Relaxed structures from a DFT study of Li on Ni's site in NiSi (Pnma)

They can include metastable forms and reference structures, such as a clean host or a free molecule. Learned potentials proposed many of the starting structures, and made any amorphous part.

A periodic cell (LiNi47Si48), relaxed in PBEsol:
96
Lattice="0 0 -11.022 0 -10.0772 -5.511 -10.1986 0 -5.511" pbc="T T T"
Ni -10.147 -9.242 -21.017
Si -9.286 -9.243 -18.808
Si -9.292 -5.885 -18.819
Ni -7.692 -7.555 -18.256
Ni -5.15 -7.541 -17.565
Si -6.732 -9.237 -17.022
Si -6.734 -5.871 -17.004
Si -8.555 -7.556 -16.058
Si -3.477 -7.552 -16.054
Si -8.555 -4.205 -16.065
Si -8.555 -0.838 -16.065
Ni -10.142 -9.233 -15.504
Ni -5.052 -9.23 -15.508
Ni -10.147 -5.878 -15.506
Ni -5.054 -5.817 -15.484
Ni -10.147 -2.522 -15.506
Ni -7.595 -9.231 -14.818
Ni -2.501 -9.231 -14.818
Ni -7.604 -5.883 -14.804
Ni -2.486 -5.919 -14.792
Ni -7.579 -2.521 -14.839
Si -0.899 -7.57 -14.254
Si -6.005 -7.542 -14.269
Si -6.03 -4.182 -14.217
Si -6.03 -0.861 -14.217
Si -9.292 -9.234 -13.308
Si -4.19 -9.235 -13.316
Si -9.286 -5.877 -13.297
Si -4.185 -5.884 -13.281
Si -9.286 -2.522 -13.31
Si -4.183 -2.521 -13.296
Ni -7.692 -7.565 -12.745
Ni -2.595 -7.566 -12.744
Ni -7.71 -4.195 -12.733
Ni -2.596 -4.204 -12.749
Ni -7.71 -0.848 -12.733
Ni -2.596 -0.838 -12.749
Ni -5.151 -7.579 -12.054
Ni -0.043 -7.56 -12.055
Ni -0.053 -4.204 -12.058
Ni -5.149 -4.197 -12.036
Ni -5.149 -0.845 -12.035
Si -6.735 -9.249 -11.494
Si -1.625 -9.229 -11.503
Si -6.731 -5.883 -11.511
Si -1.636 -5.883 -11.506
Si -6.743 -2.521 -11.48
Si -1.64 -2.521 -11.505
Si -8.555 -7.563 -10.547
Si -3.477 -7.569 -10.544
Si -8.565 -4.199 -10.53
Si -3.458 -4.201 -10.541
Si -8.566 -0.844 -10.53
Si -3.458 -0.841 -10.541
Ni -5.054 -9.303 -9.974
Ni -10.142 -5.887 -9.993
Ni -5.051 -5.89 -9.997
Ni -10.159 -2.522 -9.99
Ni -5.048 -2.521 -9.979
Ni -7.604 -9.237 -9.293
Ni -2.486 -9.202 -9.281
Ni -7.595 -5.889 -9.306
Ni -2.5 -5.889 -9.307
Ni -7.6 -2.521 -9.287
Ni -2.501 -2.522 -9.297
Si -6.005 -7.578 -8.758
Si -6.006 -4.21 -8.751
Si -0.91 -4.203 -8.755
Si -6.006 -0.833 -8.751
Si -0.91 -0.839 -8.755
Si -0.899 -7.55 -8.743
Si -4.185 -9.236 -7.771
Si -4.19 -5.885 -7.805
Si -9.288 -2.522 -7.783
Si -4.186 -2.522 -7.776
Ni -7.707 -4.226 -7.256
Ni -7.708 -0.817 -7.256
Ni -2.595 -7.554 -7.233
Ni -2.592 -4.213 -7.247
Ni -2.592 -0.83 -7.248
Ni -5.139 -4.208 -6.555
Ni -5.139 -0.835 -6.555
Ni -0.043 -7.561 -6.544
Ni -0.047 -4.197 -6.544
Ni -0.047 -0.846 -6.544
Si -6.787 -2.521 -6.058
Si -1.636 -9.238 -5.995
Si -1.625 -5.891 -5.992
Si -1.647 -2.521 -6
Si -3.39 -4.276 -5.05
Si -3.39 -0.767 -5.051
Li -4.966 -2.521 -4.625
Ni -2.52 -2.521 -3.819
Si -0.915 -4.203 -3.24
Si -0.915 -0.84 -3.241
Ni -0.053 -0.839 -1.036
